Relaxed structures: Be3Ti on amorphous ZrO2

The learned potential PET-MAD made the oxide and the electrode by melting and quenching. DFT then relaxed the atoms toward forces of 0.1 eV/Å.

A periodic stack of oxide and electrode (Be86O84Ti29Zr42), relaxed in r2SCAN:
241
Lattice="10.5 0 0 0 10.5 0 0 0 25.9832" pbc="T T T"
O 8.751 0.79 0.038
Zr 3.607 2.543 0.071
Zr 3.717 9.408 0.128
Zr 1.238 6.006 0.225
O 6.759 6.047 0.241
O 8.359 8.445 0.393
Zr 10.173 2.451 0.901
O 0.413 7.867 0.935
Zr 6.921 1.26 1.135
O 0.667 4.245 1.144
O 0.52 0.519 1.174
O 3.573 0.698 1.199
O 5.471 3.026 1.212
O 5.126 8.151 1.232
O 8.215 3.041 1.496
Zr 6.842 4.642 1.852
O 4.874 5.657 1.851
O 2.884 2.938 2.057
O 2.263 6.21 2.054
O 2.79 8.964 2.072
Zr 7.286 8.214 2.159
O 7.293 10.109 2.298
Zr 2.117 0.623 2.622
O 7.816 6.18 2.761
Zr 4.117 7.307 2.867
Zr 0.973 7.83 2.891
O 0.425 2.476 3.033
O 6.043 1.454 3.053
Zr 1.561 4.352 3.059
Zr 4.573 2.844 3.323
O 9.11 8.304 3.344
O 0.178 5.946 3.389
O 6.19 4.17 3.724
O 0.949 9.784 3.666
O 5.763 7.89 3.899
O 8.843 1.04 4.01
O 3.327 1.287 4.132
O 3.388 4.465 4.112
O 2.612 7.489 4.25
Zr 9.014 6.388 4.432
Zr 6.914 0.884 4.761
O 8.695 4.384 4.812
Zr 9.913 2.627 4.908
Zr 9.798 9.859 4.876
O 1.015 3.987 5.078
O 5.481 2.32 5.392
O 10.476 7.744 5.364
O 5.42 10.183 5.592
O 7.874 9.641 5.694
Zr 6.779 4.047 5.761
O 0.141 1.034 5.924
O 7.435 6.678 5.885
O 8 2.317 6.085
Zr 2.829 4.439 6.064
Zr 6.045 8.261 6.081
Zr 2.168 8.053 6.157
Zr 3.88 0.862 6.254
O 2.374 10.06 6.271
O 4.929 4.769 6.373
O 2.79 2.528 6.615
O 4.247 7.783 6.715
O 2.328 6.123 6.935
Be 10.233 8.134 6.887
Be 8.282 9.765 7.267
Be 8.009 6.786 7.391
Ti 0.738 10.451 7.488
Be 8.237 2.147 7.645
Be 5.108 4.555 7.871
Be 2.397 2.194 8.049
Be 9.972 6.336 8.306
Be 8.305 4.878 8.363
Ti 3.601 6.773 8.374
Be 1.102 7.776 8.621
Be 9.354 8.464 8.735
Ti 6.422 0.605 8.786
Be 0.284 2.834 8.915
Be 7.166 8.63 8.883
Be 6.663 3.488 8.991
Be 4.633 2.662 9.146
Be 2.591 9.225 9.074
Be 3.903 0.661 9.174
Be 6.203 5.92 9.226
Ti 9.108 0.593 9.456
Be 2.436 3.763 9.461
Be 8.803 3.161 9.575
Be 8.263 6.764 9.585
Be 4.264 4.745 9.701
Be 1.392 5.747 9.814
Ti 1.622 1.099 9.972
Be 9.791 5.01 10.046
Be 0.462 9.335 9.952
Be 10.313 7.144 10.259
Ti 4.862 9.098 10.341
Be 7.744 4.863 10.422
Be 2.494 7.52 10.623
Be 7.408 2.117 10.714
Be 4.628 6.611 10.682
Be 5.348 1.446 10.868
Be 10.167 2.176 11.035
Be 0.988 3.8 10.994
Be 6.957 0.035 11.142
Be 3.554 2.77 11.094
Ti 8.635 8.819 11.114
Be 2.247 9.521 11.142
Be 6.786 6.657 11.203
Be 10.495 0.008 11.59
Be 3.513 0.629 11.621
Ti 5.737 4.134 11.565
Be 8.887 6.345 11.709
Be 0.443 5.695 11.793
Ti 2.927 5.207 11.918
Be 8.735 0.963 12.139
Be 1.825 2.141 12.157
Ti 8.749 3.74 12.314
Be 6.317 8.475 12.253
Ti 0.551 8.155 12.475
Be 5.333 10.412 12.55
Be 6.837 1.681 12.736
Be 5.096 6.525 12.664
Be 1.682 0.12 12.798
Be 4.811 2.121 12.851
Ti 3.658 8.553 12.921
Be 0.031 1.633 13.052
Be 7.578 9.978 13.248
Be 3.047 3.076 13.458
Be 8.416 7.894 13.489
Ti 0.751 4 13.564
Be 9.713 6.062 13.637
Be 4.621 4.444 13.706
Ti 7.092 5.622 13.712
Be 3.606 0.652 13.804
Ti 1.864 6.754 14.203
Be 6.007 8.042 14.225
Be 6.409 3.164 14.288
Be 1.987 9.487 14.437
Ti 9.938 10.089 14.361
Ti 8.638 1.912 14.593
Be 9.008 4.392 14.823
Be 4.455 6.442 14.766
Ti 6.016 0.396 14.885
Be 10.148 7.75 14.942
Be 4.353 2.415 14.963
Ti 1.652 1.543 15.082
Ti 2.601 4.487 15.518
Be 0.196 5.626 15.564
Be 8.586 6.343 15.557
Be 5.223 4.43 15.694
Be 3.267 8.082 15.765
Be 10.491 3.398 15.909
Be 6.325 6.604 15.881
Ti 7.859 8.696 15.893
Be 7.305 4.524 16.121
Be 5.276 8.491 16.126
Ti 3.852 0.144 16.326
Be 8.022 0.671 16.631
Ti 1.294 9.413 16.679
Be 10.307 1.419 16.922
Be 3.611 2.686 16.915
Ti 6.083 2.26 17.03
Be 8.629 2.797 16.965
Be 1.996 6.777 17.041
Be 9.308 4.891 17.075
Be 1.514 2.977 17.214
Be 7.691 6.542 17.446
Ti 10.062 7.351 17.405
Be 6.275 10.012 17.433
Be 9.604 9.962 17.392
Be 0.895 4.962 17.462
Ti 4.413 5.962 17.519
Be 6.121 7.827 17.836
Ti 3.404 8.589 18.234
Be 7.483 4.149 18.257
Ti 2.077 0.976 18.359
Be 10.279 3.112 18.448
Be 4.737 0.48 18.644
Be 8.54 1.225 18.568
O 6.396 3.179 18.951
Ti 8.145 8.718 18.958
O 4.556 5.145 19.316
O 8.064 4.974 19.547
O 9.713 7.473 19.49
O 3.104 2.305 19.694
Zr 10.158 5.502 19.764
Zr 0.557 9.208 19.803
Zr 6.387 6.301 19.894
O 5.162 0.824 20.094
O 8.053 1.308 20.051
O 10.11 3.326 20.117
O 2.734 8.513 20.111
O 1.336 0.565 20.235
Zr 4.882 3.109 20.327
Zr 3.156 6.383 20.367
O 1.514 5.134 20.489
Zr 8.03 3.197 20.675
O 9.102 9.585 20.742
O 7.213 8.059 20.782
Zr 1.634 3.028 20.886
Zr 6.916 10.339 20.925
Zr 3.325 10.491 20.978
O 4.937 6.936 21.159
O 6.434 4.548 21.365
O 3.573 4.18 21.601
O 0.592 8.069 21.698
O 9.469 5.881 21.888
O 5.992 2.262 22.015
Zr 9.072 7.909 22.013
O 2.744 1.597 22.171
O 5.14 9.812 22.223
O 8.821 3.004 22.534
O 2.994 6.77 22.637
O 2.432 9.631 22.672
O 1.193 3.6 22.852
Zr 5.427 7.815 22.88
O 7.475 0.209 22.98
Zr 6.276 4.024 23.358
Zr 2.928 4.808 23.445
O 7.382 7.665 23.353
Zr 1.568 8.008 23.487
Zr 9.928 4.609 23.629
Zr 5.541 0.985 23.773
Zr 1.841 0.843 23.855
O 7.875 5.058 23.941
O 5.069 5.687 23.874
O 10.354 0.316 23.994
Zr 8.71 1.519 23.975
O 1.194 5.829 24.07
O 9.921 8.116 24.079
O 4.487 3.033 24.161
O 6.923 2.38 24.564
O 3.716 0.58 24.656
O 4.889 8.288 24.705
O 9.776 3.044 24.956
Zr 8.222 6.878 25.065
O 1.7 9.534 25.13
O 1.766 2.196 25.413
O 9.753 5.727 25.487
O 3.157 4.765 25.604
O 2.83 7.344 25.617
O 5.87 0.299 25.73
Zr 4.639 6.356 25.86
Zr 10.16 9.606 25.855

A periodic stack of oxide and electrode (Be86O84Ti29Zr42), relaxed in r2SCAN:
241
Lattice="10.5 0 0 0 10.5 0 0 0 26.4922" pbc="T T T"
O 8.297 7.259 0
Zr 2.135 2.931 0.298
Zr 6.822 1.259 0.352
O 7.703 9.9 0.362
Zr 6.912 5.788 0.508
O 5.71 7.371 0.47
O 2.835 0.948 0.695
Zr 9.478 3.217 0.687
O 0.64 4.637 0.906
O 3.165 6.461 1.4
Zr 9.153 8.834 1.415
O 0.212 7.123 1.615
O 8.69 5.001 1.698
Zr 2.054 8.443 1.702
O 0.351 2.18 1.793
O 7.852 2.574 1.784
O 0.492 9.678 2.032
O 5.78 1.055 2.093
O 3.343 3.153 2.073
O 5.954 4.869 2.139
O 3.771 9.489 2.359
Zr 3.803 1.102 2.571
O 8.126 7.624 2.641
Zr 3.874 5.085 2.715
O 8.706 10.454 2.69
Zr 0.06 5.506 2.882
Zr 0.047 0.831 3.293
Zr 7.508 4.027 3.278
O 2.054 0.616 3.632
O 2.273 7.875 3.608
O 1.906 5.122 3.711
O 4.738 6.683 3.791
O 6.211 9.32 3.767
Zr 7.266 0.616 4.06
O 9.386 4.358 4.102
Zr 4.305 8.629 4.132
O 6.525 2.623 4.289
O 10.136 6.855 4.45
O 9.038 1.674 4.501
Zr 7.511 7.876 4.475
O 4.324 0.845 4.646
O 4.26 4.123 4.674
O 7.243 5.676 4.804
O 1.116 2.516 5.131
O 8.358 9.538 5.179
Zr 1.557 7.17 5.343
O 0.346 0.041 5.55
Zr 2.364 4.038 5.615
Zr 2.382 0.581 5.723
Zr 5.271 5.805 5.748
O 5.723 7.868 5.816
O 2.984 8.965 5.772
Zr 9.148 5.473 5.948
Zr 5.294 2.357 5.974
O 3.213 6.115 5.969
O 0.725 5.252 6.097
O 6.675 0.885 6.188
Zr 10 2.061 6.303
O 3.262 2.377 6.528
O 8.392 7.346 6.586
O 8.706 3.609 6.692
O 0.572 8.025 6.833
Zr 9.56 9.288 6.814
O 5.719 4.175 6.887
Be 3.315 8.845 7.319
Be 3.247 6.383 7.553
Ti 6.046 8.485 7.649
Be 6.371 0.566 7.673
O 9.238 0.7 7.652
Be 0.951 5.203 7.65
Be 8.204 6.884 8.087
Be 8.952 3.903 8.217
Ti 2.706 2.359 8.441
Be 4.303 10.488 8.434
Ti 1.223 7.586 8.629
Ti 5.202 4.815 8.656
Be 8.268 10.489 8.685
Be 2.107 10.26 8.807
Be 0.536 3.576 8.886
Be 2.554 4.875 8.938
Be 9.959 5.669 9.145
Ti 10.434 1.345 9.268
Be 5.348 1.931 9.307
Be 7.896 5.349 9.544
Be 6.44 6.923 9.496
Ti 4.033 7.926 9.471
Be 0.113 9.422 9.845
Be 7.552 1.674 9.943
Ti 6.289 9.919 9.908
Ti 8.578 8.037 10.214
Be 9.235 3.541 10.332
Be 3.886 3.514 10.379
Be 8.893 0.004 10.627
Ti 3.577 0.902 10.665
Be 1.718 2.688 10.675
Be 0.972 4.732 10.668
Be 2.172 9.21 10.709
Be 2.999 5.726 10.876
Be 5.133 6.026 10.983
Ti 6.353 3.817 11.065
Ti 0.681 7.311 11.078
Be 7.316 6.254 11.307
Be 9.36 5.456 11.362
Be 5.922 7.877 11.382
Be 5.901 1.366 11.5
Ti 0.708 0.447 11.711
Be 8.843 1.832 11.679
Be 7.445 0.032 12.109
Ti 3.525 7.739 12.248
Be 9.317 9.237 12.249
Be 5.309 9.752 12.238
Be 2.533 3.885 12.335
Be 4.415 2.781 12.426
Be 8.244 3.856 12.581
Be 2.961 10.207 12.634
Be 2.555 1.814 12.665
Be 4.317 5.015 12.713
Be 7.365 8.422 12.722
Be 9.189 7.141 12.755
Ti 0.194 3.098 12.879
Ti 1.252 5.954 12.855
Be 7.27 1.938 13.268
Ti 0.949 8.77 13.332
Ti 6.493 6.122 13.466
Be 9.516 5.213 13.589
Be 6.017 3.648 13.654
Ti 9.41 0.689 13.947
Ti 4.877 0.946 14.034
Be 5.538 8.444 13.997
Be 7.077 10.035 14.144
Be 1.674 0.673 14.237
Be 2.882 5.17 14.241
Be 9.014 8.688 14.348
Be 4.118 6.758 14.371
Ti 3.063 2.942 14.8
Be 10.363 6.988 14.843
Ti 3.345 9.218 14.867
Be 4.799 4.884 15.014
Be 1.989 7.124 15.044
Ti 8.55 3.478 15.06
Be 8.432 6.2 15.052
Be 7.178 8.039 15.339
Be 7.118 1.277 15.384
Ti 0.711 4.673 15.368
Be 0.487 2.061 15.515
Be 5.639 2.988 15.605
Be 6.725 5.045 15.699
Ti 0.611 9.55 15.89
Be 5.88 9.799 15.998
Be 8.28 9.883 15.957
Be 9.14 7.922 16.387
Be 9.092 1.342 16.497
Ti 5.128 7.092 16.494
Ti 3.04 5.443 16.631
Ti 2.775 0.609 16.672
Be 5.3 1.225 16.77
Be 9.494 5.733 16.838
Be 1.806 3.085 17.022
Be 7.535 6.561 16.976
Be 2.653 8.068 16.956
Be 7.129 2.632 17.146
Be 0.753 7.025 17.123
Be 3.99 2.906 17.192
Be 9.956 3.3 17.186
Be 5.434 4.598 17.294
Be 7.279 0.546 17.468
Be 7.846 4.549 17.536
Be 7.18 8.657 17.502
Be 9.469 10.112 17.736
Be 0.505 1.247 17.846
Be 0.801 4.941 17.864
Be 2.601 2.048 18.663
Be 5.604 2.739 18.71
Be 3.662 4.336 18.717
Ti 1.325 9.284 18.75
Be 3.72 0.329 19.042
Zr 9.114 7.558 18.984
Be 0.729 3.114 19.099
O 7.325 8.721 19.108
Ti 8.842 2.102 19.174
O 0.785 4.715 19.412
Zr 2.221 6.326 19.608
Be 10.098 10.492 19.81
O 2.241 8.323 20.137
O 5.586 2.817 20.245
O 3.448 4.699 20.223
Be 1.572 1.171 20.262
O 4.336 10.286 20.303
O 8.315 3.441 20.474
O 8.968 0.707 20.569
Zr 6.019 9.124 20.599
O 9.203 6.372 20.672
Zr 3.624 2.849 21.031
Zr 10.036 4.475 21.044
O 1.249 5.911 21.511
O 6.952 7.589 21.64
O 4.487 8.083 21.621
Zr 2.89 9.474 21.743
O 6.654 0.035 21.803
O 2.208 1.219 21.765
Zr 6.763 3.486 21.797
Zr 8.668 0.178 22.523
Zr 8.642 6.885 22.644
O 5.025 2.436 22.686
O 8.413 4.732 22.729
O 5.701 4.901 22.749
O 2.787 3.708 22.94
O 9.576 8.854 22.875
O 0.305 3.838 22.963
Zr 5.412 6.921 23.026
O 2.077 8.024 22.994
O 7.614 2.142 23.083
O 10.027 1.409 23.328
Zr 1.724 5.639 23.342
O 4.095 10.357 23.394
Zr 1.508 2.048 23.578
Zr 5.831 0.816 23.718
O 3.704 5.907 23.872
O 10.236 6.561 23.962
Zr 9.118 3.212 24.118
O 7.234 7.159 24.095
O 7.435 10.074 24.147
Zr 0.631 8.624 24.247
O 1.575 10.448 24.296
Zr 4.507 3.799 24.389
O 4.893 8.025 24.642
O 3.071 2.056 24.95
O 5.816 2.365 25.26
O 0.522 2.819 25.429
O 1.663 6.54 25.363
Zr 3.354 10.407 25.438
Zr 6.736 8.6 25.546
O 8.961 4.681 25.629
O 5.606 5.192 25.601
O 5.414 10.431 25.739
O 8.479 2.074 25.812
Zr 3.81 6.644 25.905
O 3.22 4.403 25.951
O 10.374 8.522 26.064
Zr 10.275 6.28 26.179
O 2.858 8.646 26.283

A periodic stack of oxide and electrode (Be86O84Ti29Zr42), relaxed in r2SCAN:
241
Lattice="10.5 0 0 0 10.5 0 0 0 26.2799" pbc="T T T"
Zr 3.354 3.766 0.145
Zr 7.04 9.17 0.088
O 2.311 1.91 0.205
O 5.077 5.01 0.299
Zr 6.848 1.798 0.439
O 8.726 2.938 0.476
O 1.086 7.838 0.521
O 9.028 8.49 0.604
O 2.139 5.194 0.938
O 0.25 0.432 1.057
O 5.492 10.47 1.161
O 7.458 5.577 1.421
O 7.926 0.262 1.5
O 2.873 10.119 1.496
Zr 5.387 6.476 1.707
O 10.023 5.585 1.811
O 0.58 3.046 1.876
O 4.029 7.927 1.852
O 6.735 8.071 1.921
O 6.686 2.875 2.183
Zr 8.714 7.178 2.198
Zr 1.991 1.456 2.266
O 3.368 3.276 2.339
Zr 1.782 8.501 2.303
Zr 8.881 3.753 2.508
Zr 9.426 0.056 2.697
Zr 1.606 4.676 2.944
Zr 4.787 9.629 2.926
O 10.16 8.472 3.101
O 1.805 6.702 3.269
O 1.111 10.391 3.327
Zr 5.159 2.452 3.416
O 3.687 0.88 3.461
O 5.243 5.916 3.545
O 9.33 1.914 3.564
O 6.075 0.741 3.998
O 7.881 4.499 3.992
O 3.078 8.87 4.108
O 10.411 4.282 4.176
O 8.257 7.109 4.337
O 1.722 2.212 4.396
O 5.855 8.813 4.483
O 8.549 9.963 4.548
O 2.638 4.9 4.806
Zr 6.144 6.888 5.041
Zr 2.207 0.057 5.09
O 5.167 3.183 5.187
Zr 2.492 6.927 5.267
Zr 10.389 2.388 5.39
Zr 9.063 5.417 5.374
Zr 9.958 8.753 5.481
O 0.255 6.699 5.638
Zr 6.891 10.308 5.592
O 0.204 0.399 5.777
O 4.34 7.109 6.04
Zr 3.202 3.295 6.057
O 1.601 8.81 6.129
O 3.414 1.139 6.242
O 7.044 5.555 6.329
O 8.976 3.678 6.54
O 7.128 1.5 6.735
O 1.212 3.272 6.705
O 8.559 8.511 6.837
Zr 6.606 3.554 7.02
Be 0.478 6.448 7.233
O 4.585 4.339 7.317
Be 1.734 8.412 7.642
Be 7.141 8.451 7.611
Be 3.828 1.04 7.695
Be 6.865 6.233 7.796
Ti 4.767 7.787 7.824
Be 1.126 4.235 7.883
Be 9.249 4.458 8.042
Be 7.2 1.253 8.331
Be 4.323 3.107 8.277
Be 2.286 6.314 8.406
Ti 9.136 7.43 8.512
Be 5.998 9.886 8.824
Ti 4.693 5.277 9.221
Be 3.872 9.889 9.16
Be 8.026 9.839 9.296
Be 4.981 1.235 9.39
Be 7.252 4.943 9.428
Be 0.426 5.558 9.414
Be 0.866 7.744 9.364
Be 2.953 8.066 9.399
Be 8.261 3.019 9.466
Be 1.583 9.819 9.532
Be 6.061 3.04 9.641
Be 9.371 1.082 9.724
Be 0.073 3.366 9.68
Be 2.247 4.518 9.686
Be 2.832 1.07 9.824
Be 9.982 9.421 9.93
Ti 7.061 7.667 10.007
Be 3.914 3.03 10.148
Be 9.126 4.842 10.467
Be 4.701 7.484 10.59
Be 1.932 2.757 10.715
Ti 7.16 1.069 10.818
Be 10.118 7.014 10.896
Be 6.227 5.776 11.14
Be 5.38 9.596 11.091
Ti 2.238 6.62 11.201
Be 2.918 9.625 11.251
Be 9.382 2.746 11.384
Be 7.431 3.817 11.367
Be 0.842 8.748 11.414
Ti 0.749 0.868 11.465
Be 5.303 3.873 11.463
Be 3.2 4.338 11.567
Ti 4.315 1.446 11.841
Ti 0.648 4.581 11.923
Ti 8.578 9.052 12.126
Be 4.48 5.849 12.253
Ti 8.31 6.303 12.381
Be 3.814 7.973 12.412
Be 2.391 2.795 12.739
Ti 6.116 7.768 12.932
Be 6.239 0.121 12.957
Be 6.434 2.58 12.989
Be 6.321 4.916 12.995
Be 2.145 8.931 13.185
Be 0.309 9.742 13.174
Ti 8.705 1.09 13.263
Be 0.234 2.563 13.267
Be 4.179 9.806 13.327
Be 2.337 0.706 13.389
Be 4.419 3.686 13.429
Ti 0.249 7.031 13.449
Ti 8.607 3.95 13.607
Ti 2.608 5.391 13.815
Be 0.282 4.629 14.476
Be 5.01 5.707 14.487
Be 8.261 7.629 14.5
Be 7.386 9.607 14.487
Be 0.422 0.778 14.649
Ti 4.827 1.5 14.648
Be 9.542 9.308 14.61
Be 7.124 5.806 14.704
Be 6.183 3.819 14.824
Ti 3.559 7.786 14.885
Be 7.509 2.248 15.141
Ti 1.954 2.892 15.094
Be 9.157 5.825 15.136
Be 1.167 8.562 15.19
Be 9.811 2.623 15.275
Be 5.296 9.558 15.262
Be 4.242 3.833 15.625
Be 6.235 7.617 15.569
Be 8.97 0.635 15.659
Ti 2.692 10.448 15.732
Be 1.363 6.189 15.807
Be 3.672 5.715 16.12
Be 6.865 0.519 16.185
Be 10.05 7.535 16.172
Be 7.814 4.207 16.259
Be 8.327 8.985 16.257
Be 5.833 5.173 16.507
Be 10.405 9.802 16.544
Be 3.539 2.133 16.641
Be 4.888 0.398 16.935
Be 8.61 2.357 17.094
Ti 10.219 4.573 17.096
Be 4.121 8.88 17.137
Ti 0.788 1.668 17.21
Ti 5.939 2.629 17.268
Ti 7.81 6.592 17.275
Be 2.846 7.132 17.275
Be 5.121 7.021 17.371
Be 8.502 0.191 17.615
Ti 2.474 4.288 17.793
Ti 6.517 9.133 17.821
Be 0.814 6.616 17.929
Ti 1.601 9.039 18.106
Be 3.255 1.118 18.324
Ti 9.316 8.361 18.476
Be 10.211 0.045 18.639
O 0.879 5.198 18.789
Ti 7.509 4.358 18.891
O 6.025 3.136 19.156
Be 1.367 1.022 19.464
O 3.359 4.52 19.606
O 3.959 1.048 19.749
O 6.22 9.225 19.728
Zr 4.173 9.484 19.742
Zr 2.659 6.516 19.87
O 2.214 8.788 20.024
Zr 6.992 7.366 20.142
Zr 4.349 2.943 20.326
Zr 9.999 5.79 20.342
O 8.799 3.921 20.383
O 9.065 7.931 20.425
O 4.549 7.279 20.567
O 6.484 5.454 20.856
Zr 0.263 9.163 20.889
O 1.357 0.789 20.954
O 0.977 6.96 21.33
Zr 10.291 2.258 21.358
O 0.652 4.117 21.603
O 9.507 0.18 21.84
O 3.923 9.943 21.854
O 5.752 3.353 22.044
Zr 7.652 4.252 22.14
O 3.12 5.53 22.136
O 3.361 2.506 22.197
O 8.9 5.924 22.264
Zr 5.047 6.228 22.315
O 6.574 7.915 22.487
O 8.698 2.559 22.714
O 1.317 9.224 22.712
Zr 2.314 0.501 22.832
O 6.394 0.66 22.921
Zr 2.002 7.293 23.096
O 1.001 2.064 23.163
Zr 1.986 3.917 23.191
Zr 5.291 9.411 23.189
O 3.989 7.667 23.357
Zr 8.374 0.598 23.457
O 6.669 5.485 23.62
Zr 5.128 2.401 23.735
Zr 8.337 7.122 23.851
O 3.986 0.734 24.029
O 8.617 9.097 24.181
O 3.732 3.761 24.422
O 1.904 5.785 24.383
O 0.095 7.498 24.42
O 9.92 0.762 24.89
O 6.738 3.156 24.925
O 1.978 9.988 25.054
O 0.905 3.816 25.233
O 9.044 5.566 25.207
O 5.179 9.269 25.226
O 7.274 0.437 25.328
O 6.972 7.206 25.492
Zr 0.091 9.33 25.492
Zr 7.11 5.035 25.72
Zr 0.524 5.929 25.903
Zr 3.803 0.149 26.034
O 4.823 2.038 26.136
Zr 0.087 2.216 26.139

A periodic stack of oxide and electrode (Be86O84Ti29Zr42), relaxed in r2SCAN:
241
Lattice="10.5 0 0 0 10.5 0 0 0 25.7267" pbc="T T T"
Zr 7.922 5.589 0.043
O 8.896 3.045 0.118
O 8.328 0.263 0.216
Zr 6.886 1.992 0.206
Zr 4.333 6.712 0.166
Zr 4.166 10.169 0.296
O 2.425 6.199 0.53
O 8.358 7.488 1.159
O 0.14 1.368 1.272
O 0.492 4.005 1.314
O 3.626 8.444 1.277
O 0.266 9.232 1.341
O 2.831 0.691 1.544
O 5.282 1.319 1.524
O 3.26 3.882 1.601
O 6.009 9.278 1.598
O 0.353 6.723 1.804
O 5.405 6.41 1.916
O 8.165 4.822 1.965
O 7.617 2.002 2.22
Zr 9.429 2.924 2.222
Zr 1.808 5.232 2.223
Zr 1.111 0.19 2.637
Zr 3.768 2.34 2.63
Zr 9.513 7.864 2.869
Zr 6.682 0.292 3.022
Zr 4.623 8.074 3.025
Zr 6.757 5.415 3.248
O 8.381 9.679 3.253
O 2.914 6.627 3.451
O 5.279 3.961 3.615
O 10.278 1.465 3.672
O 10.167 4.021 3.894
O 2.423 3.99 4.046
O 2.997 9.135 4.016
O 2.37 1.339 4.056
O 8.071 6.833 4.057
O 0.301 9.269 4.063
O 5.042 1.474 4.189
O 5.606 9.442 4.18
O 0.087 6.677 4.458
O 5.452 6.7 4.528
O 7.649 4.184 4.733
Zr 3.874 5.229 4.791
O 7.553 1.183 4.857
Zr 0.911 2.767 4.98
Zr 1.678 7.831 4.984
Zr 9.241 0.041 5.064
Zr 6.234 2.811 5.268
Zr 3.922 10.481 5.263
Zr 9.315 5.38 5.396
Zr 6.692 7.794 6.017
O 3.015 6.476 6.147
O 10.275 1.468 6.178
O 4.901 4.185 6.205
O 8.257 9.136 6.204
O 0.231 4.237 6.381
O 4.99 8.993 6.449
O 7.661 6.058 6.567
O 5.654 1.734 7.028
Be 0.538 0.703 7.267
Be 1.306 9.155 7.327
Ti 3.504 7.979 7.396
Be 4.136 1.895 7.454
Be 0.942 4.032 7.737
Ti 3.869 4.968 7.729
Be 2.952 0.065 7.777
Be 7.002 5.66 7.903
Be 0.362 7.239 7.93
Ti 9.209 9.259 8.006
Ti 5.486 10.206 7.972
Be 2.162 2.096 8.082
Be 5.509 7.203 8.672
Ti 6.065 2.586 8.853
Be 8.918 6.842 8.921
Ti 9.576 2.211 8.987
Be 1.871 5.705 9.164
Be 1.691 8.142 9.233
Be 3.791 3.185 9.306
Be 7.545 0.664 9.379
Be 10.061 4.744 9.351
Be 3.616 6.783 9.421
Ti 1.118 0.173 9.512
Be 3.767 1.107 9.526
Be 7.89 4.299 9.541
Be 5.541 4.967 9.515
Be 7.124 6.293 9.947
Be 0.275 6.541 9.893
Ti 7.16 8.738 9.883
Ti 3.954 9.068 9.906
Be 9.271 10.467 10.09
Ti 1.461 3.27 10.212
Be 5.776 0.379 10.463
Be 7.556 2.372 10.846
Be 8.905 5.896 10.939
Be 5.352 6.89 10.851
Ti 9.966 8.378 10.946
Ti 3.598 4.999 11.024
Be 2.111 7.149 10.978
Be 9.251 3.763 11.184
Be 2.552 1.046 11.467
Be 1.944 9.388 11.503
Ti 0.014 1.528 11.567
Ti 4.786 2.462 11.556
Be 8.013 0.383 11.782
Ti 6.609 4.664 11.772
Be 7.457 7.169 11.852
Ti 0.613 5.45 12.03
Be 4.2 10.139 11.993
Be 5.705 8.614 12.103
Be 3.606 8.053 12.279
Be 6.07 0.337 12.849
Be 8.638 2.396 12.815
Be 1.379 7.843 12.85
Be 10.373 3.438 12.921
Be 2.745 6.104 12.935
Be 7.576 9.13 12.904
Ti 2.323 3.376 13.017
Be 4.634 4.346 13.15
Ti 10.364 9.967 13.096
Be 4.872 6.557 13.179
Be 4.071 0.961 13.467
Ti 8.659 5.12 13.538
Be 1.923 1.028 13.586
Ti 9.435 7.668 13.645
Be 2.566 9.524 13.708
Be 6.809 7.324 13.8
Ti 6.534 2.912 13.891
Be 0.069 1.795 14.178
Be 6.238 5.247 14.305
Be 1.254 6.306 14.345
Be 3.103 7.535 14.413
Ti 8.066 0.563 14.476
Be 4.077 2.648 14.605
Be 0.453 4.357 14.639
Ti 5.097 9.13 14.57
Be 0.941 8.392 14.843
Be 5.616 1.038 14.947
Be 8.891 2.895 14.876
Ti 3.356 5.064 15.093
Be 3.242 0.452 15.304
Be 5.332 6.736 15.326
Be 1.062 0.048 15.399
Be 7.679 8.719 15.388
Be 7.416 6.538 15.637
Be 9.72 9.369 15.604
Be 7.95 4.528 15.837
Ti 9.862 6.525 15.81
Ti 1.938 2.577 15.889
Be 2.619 9.068 15.86
Be 9.932 1.47 16.28
Be 3.978 7.724 16.313
Be 1.982 6.925 16.353
Be 4.764 3.347 16.461
Be 9.863 3.828 16.489
Be 6.331 10.333 16.494
Be 1.146 4.963 16.618
Be 6.055 5.091 16.567
Be 4.545 1.277 16.688
Ti 7.237 2.297 16.817
Be 0.824 8.594 16.935
Be 8.303 10.354 16.908
Be 4.292 9.706 16.966
Be 4.258 6.018 17.306
Ti 6.08 7.957 17.443
Be 8.854 8.295 17.356
Be 2.931 4.364 17.501
Be 8.242 6.022 17.581
Ti 2.163 0.386 17.673
Be 10.21 10.261 17.696
Be 1.015 3.052 17.936
Be 0.198 6.792 18
Be 2.897 8.36 17.99
Be 3.37 2.427 18.074
Be 4.843 4.261 18.34
O 7.675 2.391 18.806
O 0.523 0.065 19.016
O 7.762 5.869 19.058
O 3.115 1.46 19.369
O 0.787 3.035 19.447
O 5.714 8.099 19.42
Zr 7.895 0.419 19.467
O 0.316 6.803 19.551
O 3.014 7.918 19.564
O 5.97 0.347 19.769
Zr 4.241 9.89 19.823
Zr 7.452 4.025 19.878
O 5.352 4.343 19.851
Zr 1.075 8.726 19.913
Zr 4.419 6.427 20.007
Zr 7.621 7.54 20.13
Zr 0.751 4.941 20.16
O 8.843 9.189 20.38
Zr 1.08 1.333 20.545
Zr 3.874 3.013 20.665
O 2.817 5.008 20.662
O 9.556 1.447 20.762
O 9.276 4.568 20.814
O 2.414 10.094 21.075
O 6.118 6.531 21.333
O 7.065 3.372 21.736
O 2.09 2.54 21.81
O 7.536 0.329 21.89
O 4.608 1.588 21.94
O 8.64 7.218 21.971
O 0.559 8.842 22.046
O 4.885 9.255 22.042
O 0.782 5.571 22.099
O 3.634 7.174 22.064
Zr 8.63 2.063 22.471
O 4.165 3.961 22.52
Zr 9.069 9.254 22.536
Zr 9.336 5.494 22.746
Zr 2.7 5.505 22.865
Zr 5.784 0.298 23
Zr 5.611 7.454 23.12
Zr 2.59 8.928 23.079
O 9.789 3.495 23.29
O 9.662 0.531 23.44
O 7.092 8.917 23.509
Zr 5.918 3.895 23.623
Zr 3.042 2.244 23.678
O 7.51 5.269 23.687
O 7.092 2.07 23.858
O 1.867 7.112 23.931
O 3.521 0.21 24.001
O 4.631 5.754 24.076
O 2.107 4.091 24.254
O 1.219 1.708 24.639
O 4.272 8.351 24.55
O 4.744 2.516 24.68
O 9.473 8.643 24.659
O 9.893 5.774 24.862
O 1.508 9.369 24.852
O 5.957 0.074 25.078
Zr 0.324 3.475 25.085
O 6.471 7.074 25.212
Zr 10.405 0.126 25.353
Zr 0.676 7.518 25.596
O 6.469 4.072 25.695
Zr 7.463 8.951 25.655
